Relaxed surfaces of Lu2PtSi3 (P6/mmm)

Miller indices refer to the conventional cell with roughly a = 8.1 Å, c = 3.9 Å. A slab's termination, or an adsorbate's site, needn't be the most stable one. Unless it was free, the lattice is the bulk crystal's, which may come from another functional.

A (20-21) slab (16 Lu, 8 Pt and 24 Si atoms), relaxed in r2SCAN:
48
Lattice="8.0301 0 0 4.0151 10.5544 0 0 0 23.9712" pbc="T T F"
Si 1.999 0.93 7.633
Si 6.031 0.93 7.633
Si 8.03 6.165 7.648
Pt 4.015 6.182 7.998
Lu 4.015 2.937 8.162
Lu 8.03 2.962 8.187
Lu 6.057 8.282 8.158
Lu 10.003 8.282 8.158
Si 6.087 5.192 8.338
Si 9.974 5.192 8.338
Si 8.03 0.006 8.393
Pt 8.03 10.522 8.466
Pt 4.015 8.968 10.185
Si 8.03 8.974 10.216
Si 1.964 3.796 10.254
Si 6.066 3.796 10.254
Lu 2 0.696 10.667
Lu 6.03 0.696 10.667
Lu 4.015 5.968 10.715
Lu 8.03 5.967 10.709
Si 8.03 2.936 11.137
Pt 4.015 3.001 11.097
Si 6.049 8.248 11.133
Si 10.011 8.248 11.133
Si 4.015 1.44 12.834
Si 6.049 6.682 12.838
Si 10.011 6.682 12.838
Pt 8.03 1.375 12.875
Lu 2.015 3.68 13.304
Lu 6.015 3.68 13.304
Lu 4.015 8.963 13.257
Lu 8.03 8.964 13.262
Si 2.051 0.581 13.718
Si 5.979 0.581 13.718
Pt 4.015 5.962 13.786
Si 8.03 5.956 13.755
Pt 8.03 4.408 15.505
Si 4.015 4.37 15.578
Si 6.087 9.739 15.634
Si 9.974 9.739 15.634
Lu 4.015 1.414 15.784
Lu 8.03 1.439 15.809
Lu 6.057 6.648 15.813
Lu 10.003 6.648 15.813
Pt 4.015 8.748 15.973
Si 2.016 3.446 16.338
Si 6.015 3.446 16.338
Si 8.03 8.765 16.323

A (10-11) slab (16 Lu, 8 Pt and 24 Si atoms), relaxed in r2SCAN:
48
Lattice="8.0301 0 0 4.0151 8.0075 0 0 0 29.0301" pbc="T T F"
Lu 10.029 5.348 7.882
Si 2.03 0.246 8.336
Si 6.112 0.218 8.256
Si 4.098 7.063 8.728
Pt 8.083 7.091 8.836
Lu 4.025 1.911 9.419
Lu 8.038 1.902 9.48
Si 7.967 4.898 9.731
Pt 3.946 4.934 9.813
Si 5.996 3.942 10.391
Si 9.971 3.986 10.542
Lu 6.019 6.913 11.022
Lu 10.039 6.955 11.078
Si 1.987 1.963 11.659
Si 6.048 2.011 11.686
Si 8.03 0.942 12.214
Pt 4.022 0.98 12.259
Lu 4.009 3.98 12.755
Lu 8.026 3.957 12.795
Si 8.022 6.914 13.344
Pt 4.008 6.942 13.403
Si 6.034 5.906 13.923
Si 10.011 5.921 13.952
Lu 2.01 0.913 14.507
Lu 6.025 0.919 14.523
Si 1.981 3.919 15.078
Si 6.034 3.933 15.107
Pt 4.008 2.898 15.627
Si 8.022 2.925 15.686
Lu 8.026 5.883 16.235
Lu 4.009 5.86 16.275
Si 4.015 0.89 16.816
Pt 8.037 0.852 16.771
Si 6.048 7.829 17.344
Si 10.017 7.877 17.371
Lu 2.009 2.884 17.952
Lu 6.019 2.927 18.008
Si 9.971 5.853 18.488
Si 5.996 5.898 18.639
Pt 3.946 4.906 19.217
Si 7.967 4.942 19.299
Lu 4.025 7.929 19.611
Lu 8.038 7.938 19.55
Pt 8.083 2.748 20.194
Si 4.098 2.777 20.302
Si 6.045 1.586 20.694
Si 2.097 1.614 20.774
Lu 10.029 4.492 21.148

A (11-21) slab (16 Lu, 8 Pt and 24 Si atoms), relaxed in r2SCAN with the first 24 atoms held:
48
Lattice="8.9577 0 0 -1.8401 8.7667 0 0 0 25.1302" pbc="T T F"
Pt 6.238 0.328 10.443
Si 4.425 1.799 10.443
Lu 7.118 3.25 10.443
Si 0.852 4.701 10.443
Pt -0.961 6.172 10.443
Lu 1.719 7.633 10.443
Si 2.639 1.424 11.844
Si 0.852 2.875 11.844
Lu 3.518 4.333 11.854
Si 6.185 5.792 11.864
Si 4.398 7.243 11.864
Lu 7.077 8.717 11.854
Lu 5.318 1.034 13.266
Pt 7.997 2.495 13.266
Si 6.185 3.966 13.266
Lu -0.081 5.417 13.266
Si 2.611 6.867 13.266
Pt 0.799 8.339 13.266
Si 7.997 0.643 14.687
Lu 1.719 2.117 14.677
Si 4.398 3.591 14.667
Si 2.611 5.042 14.667
Lu 5.277 6.5 14.677
Si -1.014 7.959 14.687
Si 8.303 2.582 7.531
Si 0.821 8.656 7.531
Lu 5.317 1.054 7.777
Lu -0.061 5.42 7.777
Pt 6.393 3.936 7.852
Pt 2.539 7.065 7.852
Si 8.048 0.726 8.928
Si 4.367 3.578 8.925
Si 2.604 5.009 8.925
Si -0.943 8.025 8.928
Lu 5.265 6.485 9.038
Lu 1.74 2.144 9.065
Pt 4.39 1.758 16.1
Lu 7.122 3.218 16.118
Pt 0.818 4.658 16.1
Lu 1.687 7.631 16.118
Si 6.219 0.29 16.223
Si -0.994 6.146 16.223
Lu 3.427 4.221 17.296
Lu 7.062 8.698 17.312
Si 2.48 1.217 17.463
Si 0.681 2.677 17.463
Si 6.057 5.64 17.471
Si 4.276 7.087 17.471

A (21-31) slab (20 Lu, 10 Pt and 30 Si atoms), relaxed in r2SCAN with the first 22 atoms held:
60
Lattice="8.9577 0 0 -0.081 11.292 0 0 0 26.1979" pbc="T T F"
Si 4.425 2.801 11.27
Si 4.398 8.426 11.286
Pt 6.238 1.376 11.638
Si 6.185 7.022 11.648
Lu 3.518 5.607 12.003
Lu 3.478 11.253 12.003
Si 0.852 4.193 12.358
Pt 0.799 9.839 12.368
Si 2.639 2.788 12.721
Si 2.611 8.414 12.736
Lu 8.917 1.363 13.099
Lu 8.877 7.009 13.099
Si 6.185 5.605 13.462
Si 6.157 11.23 13.477
Pt 7.997 4.18 13.829
Si 7.944 9.826 13.84
Lu 5.318 2.765 14.195
Lu 5.277 8.411 14.195
Si 2.611 6.996 14.55
Pt 2.639 1.35 14.56
Si 4.398 5.592 14.912
Si 4.37 11.217 14.928
Lu 8.824 11.229 7.891
Si 6.296 9.981 8.032
Si 8.278 2.65 8.167
Pt 6.374 4.068 8.324
Si 8.098 8.577 8.385
Lu 5.47 1.332 8.809
Si 2.672 0.099 8.925
Lu 5.405 7.051 8.869
Si 2.669 5.759 9.044
Si 4.351 4.254 9.385
Pt 4.369 9.845 9.432
Lu 1.767 2.811 9.845
Lu 1.699 8.483 9.798
Si 8.104 1.458 10.195
Pt 7.995 7.035 10.195
Si 0.895 5.635 10.509
Si 0.964 0.035 10.566
Lu 7.161 4.194 10.911
Lu 7.071 9.865 10.942
Lu 1.698 4.164 15.29
Lu 1.669 9.827 15.282
Si 7.861 8.344 15.593
Si 7.956 2.748 15.72
Pt 0.774 6.962 15.965
Si 0.812 1.334 16.099
Lu 7.08 5.528 16.406
Lu 7.055 11.212 16.358
Pt 4.43 4.211 16.783
Si 4.492 9.857 16.895
Si 6.14 2.592 17.147
Si 6.2 8.307 17.23
Lu 3.491 1.431 17.388
Lu 3.413 7.013 17.357
Si 0.49 11.212 17.937
Si 0.758 5.619 18.012
Pt 2.432 9.856 17.951
Si 2.499 4.136 18.139
Lu -0.003 8.438 18.263
